Relaxed structures: P-3m1 Ta2C(0001) on P-6m2 LiPd(10-10)

8 cells of Ta2C(0001) on 6 of LiPd(10-10), with [1-100] along [1-210]; the film is strained by +2.7% and −0.2% in the plane and −0.7% along its normal. The learned potential PET-MAD placed the film on the substrate, for up to three pairs of terminations. DFT then relaxed up to 6 Å on each side of the interface, with the rest of the substrate held and the rest of the film rigid, and the same atoms of each slab alone.

The interface (24 C, 30 Li, 30 Pd and 48 Ta atoms), relaxed in r2SCAN+rVV10:
132
Lattice="5.5204 0 0 0 12.3823 0 0 0 38.4" pbc="T T F"
Li 2.753 4.125 6.807
Li 5.513 4.125 6.807
Li 2.753 8.252 6.807
Li 5.513 8.252 6.807
Li 2.753 12.38 6.807
Li 5.513 12.38 6.807
Pd 1.373 2.061 7.763
Pd 4.133 2.061 7.763
Pd 1.373 6.188 7.763
Pd 4.133 6.188 7.763
Pd 1.373 10.316 7.763
Pd 4.133 10.316 7.763
Li 1.384 -0.001 9.284
Li 4.144 -0.001 9.284
Li 1.384 4.127 9.284
Li 4.144 4.127 9.284
Li 1.384 8.254 9.284
Li 4.144 8.254 9.284
Pd 0 2.063 10.123
Pd 2.76 2.063 10.123
Pd 0 6.19 10.123
Pd 2.76 6.19 10.123
Pd 0 10.317 10.123
Pd 2.76 10.317 10.123
Li 0 0 11.694
Li 2.76 0 11.694
Li 0 4.127 11.694
Li 2.76 4.127 11.694
Li 0 8.255 11.694
Li 2.76 8.255 11.694
Pd 1.373 2.063 12.509
Pd 4.147 2.064 12.506
Pd 1.387 6.191 12.506
Pd 4.133 6.193 12.509
Pd 1.382 10.32 12.511
Pd 4.142 10.317 12.511
Li 1.381 4.127 14.134
Li 4.141 4.128 14.134
Li 1.403 8.256 14.134
Li 4.163 12.381 14.134
Li 1.361 -0.001 14.157
Li 4.121 8.256 14.157
Pd 2.764 2.059 14.84
Pd 0.004 6.196 14.84
Pd 0.001 2.067 14.899
Pd 2.762 6.188 14.899
Pd 0.007 10.313 14.874
Pd 2.767 10.324 14.875
Li 0.018 8.256 16.482
Li 2.778 12.38 16.482
Li 2.756 4.149 16.571
Li 5.516 4.104 16.572
Li 5.473 0.025 16.755
Li 2.712 8.229 16.756
Pd 1.417 2.051 17.28
Pd 4.098 2.104 17.279
Pd 1.338 6.149 17.279
Pd 4.177 6.203 17.28
Pd 4.147 10.269 17.281
Pd 1.386 10.368 17.281
Ta 2.769 0.274 19.386
Ta 2.758 3.328 19.408
Ta 5.518 4.928 19.408
Ta 0.008 7.983 19.386
Ta 2.752 9.547 19.445
Ta 5.512 11.092 19.445
Ta 5.518 1.796 19.457
Ta 2.758 6.461 19.457
C 0.916 3.356 20.644
C 3.676 4.901 20.644
C 0.931 0.256 20.654
C 3.663 1.806 20.665
C 0.903 6.451 20.665
C 3.692 8.001 20.654
C 0.905 9.544 20.657
C 3.665 11.095 20.657
Ta 4.596 0.258 21.89
Ta 1.839 1.806 21.879
Ta 4.598 3.358 21.879
Ta 1.837 4.898 21.879
Ta 4.599 6.451 21.879
Ta 1.836 7.998 21.89
Ta 4.599 9.542 21.881
Ta 1.839 11.097 21.88
Ta 2.796 0.262 24.322
Ta 0.036 1.81 24.322
Ta 2.796 3.357 24.322
Ta 0.036 4.905 24.322
Ta 2.796 6.453 24.322
Ta 0.036 8.001 24.322
Ta 2.796 9.549 24.322
Ta 0.036 11.096 24.322
C 0.956 0.263 25.559
C 3.716 1.811 25.559
C 0.956 3.358 25.559
C 3.716 4.906 25.559
C 0.956 6.454 25.559
C 3.716 8.002 25.559
C 0.956 9.55 25.559
C 3.716 11.097 25.559
Ta 4.636 0.263 26.796
Ta 1.876 1.811 26.796
Ta 4.636 3.358 26.796
Ta 1.876 4.906 26.796
Ta 4.636 6.454 26.796
Ta 1.876 8.002 26.796
Ta 4.636 9.55 26.796
Ta 1.876 11.097 26.796
Ta 2.81 0.263 29.21
Ta 0.05 1.811 29.21
Ta 2.81 3.358 29.21
Ta 0.05 4.906 29.21
Ta 2.81 6.454 29.21
Ta 0.05 8.002 29.21
Ta 2.81 9.55 29.21
Ta 0.05 11.097 29.21
C 0.972 0.263 30.428
C 3.732 1.811 30.428
C 0.972 3.359 30.428
C 3.732 4.907 30.428
C 0.972 6.454 30.428
C 3.732 8.002 30.428
C 0.972 9.55 30.428
C 3.732 11.098 30.428
Ta 4.647 0.263 31.67
Ta 1.887 1.81 31.67
Ta 4.647 3.358 31.67
Ta 1.887 4.906 31.67
Ta 4.647 6.454 31.67
Ta 1.887 8.001 31.67
Ta 4.647 9.549 31.67
Ta 1.887 11.097 31.67

The strained slab of P-3m1 Ta2C(0001) alone (24 C and 48 Ta atoms), relaxed in r2SCAN+rVV10:
72
Lattice="5.5204 0 0 0 12.3823 0 0 0 25.6" pbc="T T F"
Ta 2.721 0.271 6.677
Ta 5.481 1.818 6.677
Ta 2.721 3.366 6.677
Ta 5.481 4.914 6.677
Ta 2.721 6.462 6.677
Ta 5.481 8.009 6.677
Ta 2.721 9.557 6.677
Ta 5.481 11.105 6.677
C 0.886 0.271 7.877
C 3.647 1.818 7.877
C 0.886 3.366 7.877
C 3.647 4.914 7.877
C 0.886 6.462 7.877
C 3.647 8.009 7.877
C 0.886 9.557 7.877
C 3.647 11.105 7.877
Ta 4.576 0.271 9.113
Ta 1.816 1.818 9.113
Ta 4.576 3.366 9.113
Ta 1.816 4.914 9.113
Ta 4.576 6.462 9.113
Ta 1.816 8.009 9.113
Ta 4.576 9.557 9.113
Ta 1.816 11.105 9.113
Ta 2.764 0.27 11.563
Ta 0.003 1.818 11.563
Ta 2.764 3.366 11.563
Ta 0.003 4.914 11.563
Ta 2.764 6.461 11.563
Ta 0.003 8.009 11.563
Ta 2.764 9.557 11.563
Ta 0.003 11.105 11.563
C 0.923 0.271 12.801
C 3.683 1.819 12.801
C 0.923 3.367 12.801
C 3.683 4.915 12.801
C 0.923 6.463 12.801
C 3.683 8.01 12.801
C 0.923 9.558 12.801
C 3.683 11.106 12.801
Ta 4.603 0.271 14.038
Ta 1.843 1.819 14.038
Ta 4.603 3.367 14.038
Ta 1.843 4.915 14.038
Ta 4.603 6.463 14.038
Ta 1.843 8.01 14.038
Ta 4.603 9.558 14.038
Ta 1.843 11.106 14.038
Ta 2.777 0.271 16.451
Ta 0.017 1.819 16.451
Ta 2.777 3.367 16.451
Ta 0.017 4.915 16.451
Ta 2.777 6.463 16.451
Ta 0.017 8.01 16.451
Ta 2.777 9.558 16.451
Ta 0.017 11.106 16.451
C 0.939 0.272 17.67
C 3.699 1.82 17.67
C 0.939 3.367 17.67
C 3.699 4.915 17.67
C 0.939 6.463 17.67
C 3.699 8.011 17.67
C 0.939 9.559 17.67
C 3.699 11.106 17.67
Ta 4.614 0.271 18.912
Ta 1.854 1.819 18.912
Ta 4.614 3.366 18.912
Ta 1.854 4.914 18.912
Ta 4.614 6.462 18.912
Ta 1.854 8.01 18.912
Ta 4.614 9.558 18.912
Ta 1.854 11.105 18.912
